Relaxed structures from a DFT study of interstitial H near the interface of amorphous HfO2 on amorphous InGa3Zn2O8

They can include metastable forms and reference structures, such as a clean host or a free molecule. Learned potentials proposed many of the starting structures, and made any amorphous part.

A periodic cell (Ga30HHf40In10O160Zn20, charge -1), relaxed in r2SCAN:
261
Lattice="11 0 0 0 11 0 0 0 25.96" pbc="T T T"
Ga 0.838 4.859 0.191
O 0.612 1.298 0.326
Ga 1.834 9.359 0.543
O 4.222 0.035 0.632
O 4.53 5.773 0.726
O 10.264 5.834 0.945
O 0.584 8.034 0.868
O 3.487 8.488 0.945
Zn 4.785 1.92 1.014
In 9.718 2.465 1.078
O 7.685 10.027 1.29
O 1.849 5.545 1.637
Zn 7.292 0.925 1.671
O 7.156 5.868 1.712
Zn 7.052 8.024 1.794
In 9.768 9.889 1.811
O 1.063 10.37 1.923
Ga 1.398 1.3 2.091
O 3.139 2.069 2.145
Ga 4.45 9.836 2.104
O 6.302 2.657 2.162
Zn 5.738 4.563 2.204
O 0.533 3.038 2.252
Ga 0.627 6.814 2.329
O 9 7.84 2.255
O 9.286 0.933 2.511
Ga 8.898 5.748 2.485
In 3.576 6.726 2.498
O 9.026 3.832 2.647
Zn 2.508 3.87 2.591
O 5.725 0.132 2.853
O 5.25 8.111 2.961
O 1.882 7.841 3.274
O 4.156 4.837 3.362
O 3.326 10.316 3.491
O 10.586 5.915 3.556
Zn 4.054 1.159 3.731
Zn 7.656 2.904 3.702
Ga 10.904 4.045 3.736
Ga 1.516 9.732 3.739
O 10.352 9.691 3.922
O 1.156 0.826 4.045
O 8.143 6.201 4.241
Ga 6.746 10.802 4.31
O 1.657 4.108 4.428
In 9.16 8.016 4.463
In 10.055 0.827 4.58
O 7.244 9.09 4.677
Ga 5.688 8.063 4.793
O 7.968 1.006 5.049
O 10.111 3.001 5.049
O 6.581 3.799 4.995
O 3.689 2.439 5.166
Ga 3.275 4.508 5.154
O 3.346 6.41 5.321
Ga 7.317 5.327 5.59
O 1.531 9.302 5.576
O 5.586 0.332 5.69
In 1.952 1.383 5.962
O 6.209 6.769 5.987
Ga 2.561 7.9 5.99
O 4.373 8.691 6.035
Zn 5.279 2.932 6.166
O 9.763 7.99 6.456
O 10.909 0.467 6.607
Ga 7.167 0.708 6.843
Ga 10.6 3.502 6.755
Zn 10.99 9.45 6.75
Zn 4.591 6.393 6.922
Ga 4.629 10.285 6.894
O 4.18 4.452 6.978
O 10.781 5.294 7.064
O 1.295 2.9 7.237
O 3.038 0.095 7.336
O 8.129 5.19 7.269
H 7.024 7.484 7.363
O 6.452 2.265 7.53
Ga 9.408 6.553 7.538
O 2.076 7.455 7.747
O 9.442 2.558 7.837
O 8.491 10.763 7.787
O 6.02 10.498 8.115
O 7.53 7.654 8.195
Ga 9.979 0.809 8.253
Zn 1.089 5.816 8.279
In 7.787 3.573 8.657
O 0.462 9.807 8.681
Ga 7.544 9.452 8.816
Ga 2.254 10.341 8.848
O 4.547 6.596 8.855
Zn 1.748 2.581 9.019
Ga 4.217 4.537 8.974
Zn 5.486 1.507 9.123
O 3.803 2.733 9.194
O 10.31 6.842 9.219
Ga 2.909 7.402 9.459
O 3.58 9.197 9.486
O 6.068 4.562 9.621
O 2.427 5.41 9.649
O 1.981 0.738 9.986
In 6.343 6.66 10.009
Ga 10.791 8.661 10.002
O 9.92 0.997 10.141
O 7.188 2.007 10.063
O 8.999 9.284 10.119
O 6.442 8.904 10.354
O 8.887 4.137 10.506
O 1.444 7.869 10.624
O 4.895 0.606 10.705
Ga 9.581 5.856 10.679
O 1.155 3.099 10.769
Ga 4.844 9.807 10.765
Ga 8.28 0.89 11.034
O 8.135 6.855 11.075
Zn 0.517 0.409 11.162
In 3.381 1.93 11.202
Ga 1.876 4.748 11.445
Zn 7.202 3.466 11.504
O 3.623 4.007 11.633
Ga 7.967 8.766 11.643
O 0.011 5.317 11.697
O 5.158 6.691 11.777
O 0.121 9.586 11.882
In 10.259 3.094 11.969
O 7.681 10.625 12.226
O 8.31 2.068 12.521
Ga 4.795 5.085 12.472
Ga 1.18 8.04 12.51
O 4.519 9.293 12.453
O 2.151 6.334 12.843
O 0.031 1.294 12.857
O 2.897 0.933 12.958
O 6.269 4.122 12.977
Zn 5.742 7.97 13.203
O 1.395 3.752 13.31
O 7.636 8.179 13.338
O 10.626 7.398 13.416
Zn 10.393 10.392 13.475
Zn 3.489 10.198 13.692
O 9.785 4.133 13.813
Hf 0.277 5.506 13.86
Hf 7.436 0.8 14.084
Hf 1.621 1.976 14.078
O 2.131 8.619 14.096
O 4.325 5.255 14.323
Zn 8.962 7.465 14.536
O 5.758 2.019 14.702
Hf 3.194 6.911 14.717
O 8.938 10.666 14.738
Hf 5.735 4.012 15.023
O 4.946 7.926 14.975
O 0.528 10.741 15.074
O 8.502 2.125 15.339
O 6.125 10.604 15.276
O 1.681 5.651 15.371
O 3.09 2.474 15.495
O 7.331 5.054 15.574
O 10.082 5.945 15.598
O 3.31 10.587 15.569
O 0.475 2.159 15.75
Hf 9.134 4.086 15.789
Hf 9.977 0.84 16.097
Hf 4.627 0.995 16.115
O 7.969 7.902 16.144
Hf 1.578 9.442 16.171
Hf 6.176 8.86 16.435
O 2.716 7.656 16.618
O 0.003 8.095 16.715
O 5.421 3.939 17.024
O 10.965 4.102 17.038
Hf 1.854 2.988 17.147
Hf 0.69 6.191 17.074
O 10.125 10.379 17.502
O 5.965 1.202 17.616
O 5.489 7.175 17.555
O 8.448 4.266 17.708
Hf 9.144 8.492 17.744
Hf 6.851 5.612 17.799
O 9.543 1.83 17.874
O 3.51 1.87 17.89
O 4.956 9.701 17.946
O 7.5 9.692 17.914
O 2.162 10.078 17.916
O 2.188 4.826 18.014
Hf 3.692 8.077 18.447
O 1.062 1.777 18.555
O 8.244 6.841 18.671
Hf 5.286 2.838 18.805
Hf 10.062 3.646 18.889
O 10.756 5.764 18.896
O 1.665 7.517 19.004
Hf 6.417 10.935 19.229
Hf 10.083 0.419 19.25
Hf 2.681 0.5 19.322
O 6.092 4.758 19.422
O 10.139 8.441 19.55
O 3.844 6.443 19.673
O 6.928 2.093 19.795
Hf 1.786 5.626 19.926
O 4.635 0.936 19.989
O 3.266 9.417 20.109
O 8.376 10.809 20.124
O 0.782 10.79 20.183
O 0.734 3.904 20.309
O 8.861 4.527 20.255
O 4.193 3.45 20.435
Hf 9.465 6.505 20.44
O 9.862 2.087 20.454
Hf 0.973 8.775 20.527
O 6.152 9.76 20.948
O 2.363 1.619 21.124
Hf 4.739 5.33 21.193
Hf 7.611 3.272 21.277
O 0.409 6.789 21.271
O 8.056 7.697 21.306
Hf 0.555 2.301 21.527
O 2.658 5.598 21.753
Hf 8.128 9.634 21.814
Hf 4.377 9.059 21.875
O 10.293 9.465 21.946
Hf 4.202 2.023 22.006
O 6.639 4.914 21.982
O 5.296 7.192 22.009
O 2.276 8.446 22.168
O 6.22 2.153 22.493
O 9.133 5.733 22.455
O 4.228 10.98 22.513
O 8.687 2.838 22.936
O 4.242 3.989 22.916
Hf 7.243 6.691 22.945
O 0.458 3.499 23.108
Hf 1.621 6.767 23.091
O 0.435 0.943 23.216
O 7.205 8.718 23.485
O 8.695 10.757 23.494
Hf 10.695 10.15 23.76
Hf 9.639 4.413 23.875
O 3.151 1.728 24.002
O 0.322 8.197 24
O 4.286 8.942 24.018
Hf 7.089 2.229 24.396
O 3.103 6.383 24.408
O 0.296 5.8 24.517
O 5.793 5.985 24.454
Hf 3.907 10.881 24.554
O 6.073 0.328 24.683
Hf 1.25 2.204 24.65
O 8.487 6.582 24.729
Hf 4.135 4.503 24.804
O 1.91 10.262 24.918
O 8.012 3.957 25.059
Hf 7.502 9.982 25.139
O 5.416 3.017 25.405
Hf 4.642 7.477 25.367
O 10.658 3.499 25.501
O 2.316 3.84 25.47
Hf 10.184 7.369 25.452
O 9.624 9.432 25.526
O 8.23 1.315 25.846
Zn 7.177 5.509 25.817
O 6.306 8.398 25.957

A periodic cell (Ga30HHf40In10O160Zn20, charge +1), relaxed in HSE06:
261
Lattice="11 0 0 0 11 0 0 0 25.96" pbc="T T T"
O 6.236 8.44 0.014
Ga 0.813 4.91 0.121
O 0.577 1.337 0.351
Ga 1.784 9.38 0.555
O 4.293 0.013 0.665
O 4.485 5.807 0.716
O 10.216 5.887 0.929
O 0.476 8.111 0.859
O 3.426 8.493 0.942
Zn 4.747 1.917 0.988
In 9.71 2.486 1.089
O 7.666 10.036 1.284
O 1.778 5.575 1.602
Zn 7.269 0.913 1.695
O 7.146 5.872 1.677
Zn 7.018 8.028 1.785
In 9.731 9.862 1.805
O 0.989 10.389 1.937
Zn 5.67 4.589 1.98
Ga 1.353 1.287 2.095
O 3.092 2.037 2.136
Ga 4.477 9.81 2.114
O 6.226 2.656 2.168
O 0.505 3.014 2.317
Ga 0.497 6.809 2.267
O 8.947 7.845 2.335
In 3.483 6.805 2.435
O 9.315 0.902 2.478
Zn 2.46 3.862 2.493
Ga 8.834 5.72 2.51
O 8.955 3.808 2.667
O 5.242 8.116 2.928
O 5.729 0.099 2.98
O 4.131 4.829 3.203
O 1.718 7.857 3.198
O 10.508 5.884 3.542
O 3.282 10.237 3.453
Zn 4.006 1.08 3.682
Zn 7.479 3.012 3.675
Ga 1.459 9.701 3.706
Ga 10.93 4.069 3.756
O 10.263 9.687 3.976
O 1.129 0.775 4.083
O 8.057 6.165 4.291
O 1.7 4.282 4.381
Ga 6.713 10.706 4.443
In 10.04 0.823 4.502
In 9.055 7.999 4.483
O 7.138 8.97 4.737
O 3.594 6.801 4.811
Ga 5.542 7.912 4.807
Ga 3.301 4.924 4.875
O 7.973 1.034 4.956
O 10.208 2.952 5.036
O 3.654 2.09 5.239
O 6.527 3.769 5.151
O 1.548 9.304 5.563
Ga 7.289 5.319 5.686
O 5.781 0.3 5.928
Ga 2.74 8.029 5.893
In 1.923 1.241 5.991
O 6.058 6.648 6.087
O 4.462 8.789 6.118
Zn 5.013 3.002 6.208
O 9.799 7.866 6.422
O 10.815 0.391 6.611
Ga 7.312 1.093 6.743
O 3.717 4.615 6.657
Zn 10.968 9.379 6.678
Ga 10.545 3.387 6.768
Ga 4.699 10.338 7.047
O 0.009 5.117 7.124
Zn 4.533 6.349 7.194
O 1.23 2.75 7.293
O 8.273 5.188 7.287
O 3.01 0.015 7.372
H 6.895 7.499 7.399
Ga 9.717 6.399 7.501
O 2.481 7.096 7.499
O 6.333 2.421 7.558
O 9.216 2.438 7.648
Zn 1.88 5.102 7.601
O 8.268 10.834 7.755
Ga 9.849 0.732 8.198
O 7.28 7.728 8.267
O 5.755 10.466 8.523
O 0.492 9.628 8.601
In 7.764 3.605 8.702
Ga 7.394 9.5 8.847
Ga 2.228 10.24 8.864
Zn 1.813 2.501 9.05
O 4.535 6.412 9.123
Zn 5.504 1.462 9.188
O 3.853 2.796 9.211
O 10.197 6.872 9.22
Ga 2.752 7.248 9.434
O 3.482 9.043 9.494
O 2.353 5.323 9.627
Ga 4.255 4.544 9.691
O 6.196 4.571 9.872
O 1.961 0.66 9.959
O 9.932 0.976 10.032
O 7.215 1.985 10.032
Ga 10.699 8.61 9.951
In 6.405 6.728 10.117
O 8.942 9.343 10.062
O 8.947 4.116 10.446
O 6.437 8.906 10.482
O 1.337 7.796 10.592
Ga 9.602 5.841 10.657
Ga 4.795 9.805 10.697
O 4.818 0.625 10.791
O 1.306 3.022 10.828
Ga 8.326 0.928 11.023
Zn 0.48 0.369 11.128
O 8.21 6.879 11.143
In 3.299 1.906 11.239
Zn 7.218 3.511 11.519
O 3.737 4.122 11.534
Ga 1.845 4.746 11.481
O 10.984 5.224 11.704
Ga 8.002 8.819 11.663
O 5.232 6.687 11.871
O 0.061 9.553 11.851
In 10.266 3.113 12.038
O 7.762 10.68 12.228
O 4.436 9.278 12.388
O 8.344 2.121 12.481
Ga 1.135 8.009 12.484
Ga 4.857 5.123 12.606
O 0.022 1.288 12.796
O 2.132 6.301 12.808
O 2.864 0.934 12.98
O 6.273 4.076 13.045
Zn 5.74 8.08 13.202
O 1.424 3.734 13.307
O 10.602 7.344 13.38
O 7.643 8.252 13.351
Zn 10.394 10.41 13.471
Zn 3.456 10.178 13.665
O 9.806 4.115 13.861
Hf 0.281 5.494 13.887
Hf 7.428 0.808 14.105
Hf 1.583 1.94 14.116
O 2.08 8.591 14.066
O 4.31 5.236 14.389
Zn 8.935 7.446 14.53
Hf 3.186 6.936 14.724
O 8.945 10.693 14.738
O 5.733 2.009 14.755
O 4.934 7.933 14.967
Hf 5.743 3.993 15.092
O 0.558 10.817 15.051
O 8.474 2.132 15.345
O 6.135 10.602 15.258
O 1.678 5.673 15.379
O 3.041 2.42 15.513
O 3.301 10.546 15.545
O 7.337 5.038 15.621
O 10.083 5.936 15.608
O 0.412 2.222 15.75
Hf 9.147 4.079 15.837
Hf 9.962 0.859 16.107
Hf 4.605 0.951 16.136
O 7.969 7.894 16.154
Hf 1.558 9.459 16.174
Hf 6.178 8.854 16.435
O 2.712 7.688 16.604
O 10.994 8.1 16.709
O 5.407 3.981 17.074
O 10.962 4.123 17.077
Hf 0.68 6.197 17.089
Hf 1.837 2.995 17.161
O 10.135 10.387 17.488
O 5.954 1.221 17.616
O 5.496 7.193 17.568
O 8.453 4.281 17.748
Hf 9.137 8.5 17.744
Hf 6.852 5.615 17.832
O 9.537 1.845 17.875
O 3.502 1.878 17.893
O 4.941 9.73 17.899
O 7.494 9.701 17.896
O 2.152 10.089 17.907
O 2.177 4.837 18.016
Hf 3.689 8.09 18.44
O 1.059 1.777 18.55
O 8.245 6.856 18.692
Hf 5.271 2.839 18.819
Hf 10.066 3.658 18.924
O 10.758 5.777 18.925
O 1.665 7.526 18.996
Hf 10.079 0.427 19.243
Hf 6.412 10.951 19.209
Hf 2.679 0.506 19.319
O 6.124 4.74 19.468
O 10.136 8.454 19.547
O 3.837 6.442 19.657
O 6.91 2.1 19.808
Hf 1.779 5.637 19.925
O 4.629 0.951 19.986
O 3.277 9.429 20.09
O 8.363 10.82 20.101
O 0.78 10.801 20.178
O 0.745 3.906 20.324
O 8.885 4.539 20.309
O 9.895 2.08 20.44
O 4.186 3.466 20.443
Hf 9.455 6.532 20.455
Hf 0.963 8.79 20.507
O 6.134 9.78 20.915
O 2.371 1.607 21.125
Hf 4.716 5.354 21.194
Hf 7.543 3.326 21.264
O 0.399 6.818 21.276
O 8.053 7.729 21.325
Hf 0.571 2.287 21.518
O 2.649 5.638 21.753
Hf 8.091 9.671 21.798
Hf 4.375 9.092 21.867
O 10.256 9.505 21.936
Hf 4.197 2.037 22.006
O 6.606 4.963 22.006
O 5.265 7.223 21.999
O 2.268 8.483 22.143
O 4.242 0.005 22.538
O 6.198 2.202 22.516
O 9.103 5.779 22.512
O 8.664 2.836 22.892
O 4.207 4.001 22.908
Hf 7.202 6.744 22.943
O 0.472 3.48 23.114
Hf 1.611 6.821 23.069
O 0.43 0.955 23.229
O 7.091 8.792 23.44
O 8.657 10.774 23.498
Hf 10.646 10.186 23.74
Hf 9.662 4.364 23.799
O 3.154 1.746 24.033
O 0.33 8.256 23.994
O 4.236 8.964 24.015
Hf 7.074 2.285 24.405
O 3.06 6.393 24.417
O 0.257 5.834 24.478
O 5.748 6.019 24.455
Hf 3.918 10.9 24.569
O 6.081 0.379 24.71
Hf 1.25 2.203 24.667
O 8.385 6.815 24.749
Hf 4.101 4.532 24.776
O 8.007 4.045 24.972
O 1.932 10.333 24.981
Hf 7.464 9.971 25.117
Hf 4.6 7.502 25.345
O 5.401 3.08 25.442
Hf 10.156 7.405 25.394
O 10.639 3.532 25.507
O 2.294 3.857 25.479
O 9.586 9.471 25.516
Zn 7.211 5.591 25.761
O 8.196 1.438 25.905

A periodic cell (Ga30HHf40In10O160Zn20, charge -1), relaxed in HSE06:
261
Lattice="11 0 0 0 11 0 0 0 25.96" pbc="T T T"
O 6.324 8.375 -0.001
Ga 0.899 4.828 0.205
O 0.669 1.314 0.344
O 4.565 5.721 0.593
Ga 1.854 9.332 0.569
O 4.316 10.972 0.65
O 0.573 8.034 0.811
O 10.3 5.829 0.949
O 3.492 8.435 0.935
Zn 4.79 1.875 0.991
In 9.759 2.426 1.084
O 7.728 9.96 1.3
Zn 7.313 0.845 1.685
O 1.866 5.488 1.678
O 7.24 5.873 1.669
Zn 7.12 7.963 1.774
In 9.806 9.813 1.827
O 1.045 10.359 1.926
Zn 5.774 4.574 2.013
Ga 1.421 1.292 2.111
O 6.291 2.582 2.093
Ga 4.508 9.763 2.092
O 3.178 1.999 2.186
O 0.553 2.977 2.334
Ga 0.561 6.747 2.258
O 9.078 7.791 2.336
O 9.357 0.847 2.466
O 8.924 3.722 2.545
Ga 8.937 5.604 2.517
In 3.499 6.728 2.589
Zn 2.828 3.832 2.779
O 5.242 8.089 2.9
O 5.776 0.041 2.987
O 1.74 7.854 3.145
O 4.346 4.941 3.201
O 10.644 5.759 3.55
O 3.334 10.16 3.454
Zn 7.572 2.869 3.614
Zn 4.042 0.982 3.726
Ga 1.502 9.66 3.724
Ga 0.173 4.001 3.832
O 10.33 9.641 3.972
O 1.178 0.758 4.065
O 8.212 6.061 4.275
Ga 6.795 10.697 4.45
In 10.101 0.798 4.503
O 1.922 4.044 4.504
In 9.126 7.938 4.488
Ga 5.585 7.975 4.718
O 7.209 8.941 4.65
O 8.045 1.014 4.929
O 10.24 2.977 5.049
O 3.297 6.732 5.004
O 6.617 3.581 5.07
O 3.727 1.861 5.348
Ga 7.183 5.223 5.507
O 1.616 9.326 5.576
Ga 2.828 5.088 5.72
O 5.916 6.511 5.686
O 5.927 0.214 5.977
In 1.897 1.221 6.022
Zn 5.05 2.999 6.116
Ga 2.757 8.041 6.13
O 4.58 8.716 6.257
O 10.799 0.313 6.548
O 9.774 7.843 6.458
H 1.556 5.429 6.62
Zn 0.04 9.297 6.71
Ga 7.463 1.14 6.769
Ga 10.421 3.393 6.828
O 4.106 4.522 6.958
Ga 4.736 10.396 7.073
O 1.046 2.637 7.306
O 7.823 5.237 7.265
Zn 5.629 7.185 7.411
O 3.016 10.978 7.402
O 6.301 2.348 7.553
O 9.06 2.294 7.563
O 10.353 5.047 7.58
Ga 9.068 6.614 7.652
O 2.017 7.671 7.793
O 8.296 10.76 7.782
Zn 0.953 5.949 8.149
Ga 9.918 0.605 8.21
O 7.378 7.672 8.234
O 5.746 10.406 8.594
In 7.679 3.635 8.652
O 0.354 9.889 8.688
Ga 7.416 9.441 8.848
Ga 4.196 4.668 8.854
O 4.541 6.692 8.915
Ga 2.192 10.329 8.919
Zn 1.751 2.653 9.025
Zn 5.467 1.539 9.159
O 3.748 2.868 9.206
O 10.172 6.983 9.22
Ga 2.838 7.431 9.484
O 6.004 4.647 9.64
O 2.367 5.512 9.598
O 3.442 9.212 9.68
O 1.952 0.788 9.982
O 9.896 1.034 10.036
Ga 10.693 8.724 10.018
O 7.176 2.075 10.064
O 8.92 9.379 10.13
In 6.313 6.676 10.206
O 8.844 4.196 10.437
O 6.413 8.865 10.489
Ga 9.556 5.899 10.646
O 1.312 7.877 10.621
Ga 4.865 9.923 10.711
O 4.861 0.74 10.792
O 1.097 3.176 10.756
Ga 8.296 0.968 11.004
Zn 0.472 0.486 11.138
In 3.326 2.016 11.202
O 8.145 6.888 11.167
Ga 1.823 4.839 11.378
Zn 7.203 3.513 11.521
O 3.515 4.056 11.687
O 10.964 5.362 11.684
Ga 7.945 8.842 11.674
O 5.085 6.708 11.893
O 0.068 9.644 11.859
In 10.257 3.179 12.009
O 7.689 10.724 12.212
O 4.564 9.431 12.435
O 8.346 2.142 12.486
Ga 4.712 5.085 12.527
Ga 1.127 8.081 12.496
O 10.992 1.339 12.831
O 2.104 6.363 12.818
O 2.821 0.988 12.928
O 6.202 4.125 12.97
Zn 5.709 8.086 13.21
O 1.292 3.77 13.335
O 10.598 7.447 13.418
O 7.611 8.278 13.363
Zn 10.381 10.455 13.468
Zn 3.451 10.262 13.642
O 9.719 4.223 13.8
Hf 0.256 5.556 13.857
Hf 7.42 0.83 14.079
Hf 1.575 2 14.089
O 2.116 8.656 14.053
O 4.293 5.268 14.375
Zn 8.934 7.508 14.527
O 5.741 2.041 14.71
Hf 3.181 6.956 14.697
O 8.92 10.706 14.729
Hf 5.728 4.034 15.037
O 4.927 7.958 14.982
O 0.515 10.779 15.069
O 8.494 2.156 15.326
O 6.132 10.637 15.28
O 1.663 5.715 15.352
O 3.051 2.477 15.497
O 3.3 10.614 15.541
O 7.32 5.073 15.582
O 10.081 5.968 15.608
O 0.438 2.179 15.763
Hf 9.133 4.115 15.788
Hf 9.95 0.86 16.103
Hf 4.617 1.006 16.116
O 7.967 7.923 16.151
Hf 1.58 9.473 16.159
Hf 6.172 8.877 16.436
O 2.716 7.697 16.594
O 0.004 8.121 16.715
O 5.42 3.938 17.025
O 10.964 4.121 17.033
Hf 0.685 6.211 17.068
Hf 1.841 2.991 17.151
O 5.496 7.186 17.549
O 10.103 10.396 17.502
O 5.955 1.203 17.62
O 8.45 4.279 17.698
Hf 9.142 8.504 17.747
Hf 6.855 5.622 17.8
O 9.536 1.841 17.881
O 3.505 1.88 17.888
O 4.949 9.704 17.93
O 7.49 9.695 17.918
O 2.155 10.107 17.899
O 2.181 4.835 17.993
Hf 3.695 8.075 18.434
O 1.055 1.78 18.56
O 8.253 6.845 18.665
Hf 5.292 2.838 18.803
Hf 10.067 3.652 18.884
O 10.766 5.763 18.895
O 1.671 7.516 18.98
Hf 10.094 0.431 19.25
Hf 6.421 10.941 19.23
Hf 2.684 0.504 19.322
O 6.079 4.763 19.406
O 10.152 8.436 19.541
O 3.838 6.439 19.659
O 6.927 2.091 19.801
Hf 1.793 5.627 19.909
O 4.638 0.931 19.985
O 3.272 9.414 20.088
O 8.387 10.81 20.117
O 8.86 4.521 20.236
O 0.793 10.788 20.174
O 0.738 3.903 20.303
O 4.204 3.438 20.427
Hf 9.48 6.496 20.427
O 9.876 2.089 20.457
Hf 0.983 8.771 20.511
O 6.168 9.762 20.946
O 2.376 1.619 21.128
Hf 4.75 5.318 21.178
Hf 7.632 3.258 21.285
O 0.429 6.791 21.251
O 8.085 7.694 21.295
Hf 0.571 2.305 21.526
O 2.666 5.582 21.732
Hf 8.139 9.627 21.803
Hf 4.389 9.047 21.864
O 10.302 9.474 21.928
Hf 4.225 2.015 22.003
O 6.656 4.903 21.953
O 5.321 7.188 21.966
O 2.3 8.431 22.139
O 9.156 5.7 22.433
O 6.245 2.143 22.5
O 4.239 10.966 22.514
O 8.707 2.829 22.942
O 4.267 3.976 22.885
Hf 7.263 6.674 22.915
O 0.472 3.48 23.118
Hf 1.649 6.756 23.067
O 0.456 0.929 23.222
O 7.248 8.695 23.48
O 8.709 10.743 23.488
Hf 10.696 10.144 23.742
Hf 9.661 4.403 23.883
O 3.179 1.703 24.01
O 0.341 8.191 23.952
O 4.317 8.924 23.997
Hf 7.117 2.205 24.404
O 5.842 5.996 24.395
O 3.136 6.374 24.364
O 0.344 5.782 24.517
Hf 3.944 10.851 24.55
O 6.105 0.302 24.68
Hf 1.283 2.191 24.65
O 8.543 6.537 24.69
Hf 4.161 4.494 24.788
O 1.966 10.249 24.959
O 8.036 3.931 25.057
Hf 7.527 9.947 25.136
O 5.428 2.991 25.387
O 2.349 3.823 25.445
Hf 10.23 7.348 25.398
Hf 4.659 7.446 25.36
O 10.69 3.494 25.523
O 9.634 9.399 25.506
Zn 7.216 5.515 25.765
O 8.249 1.285 25.862
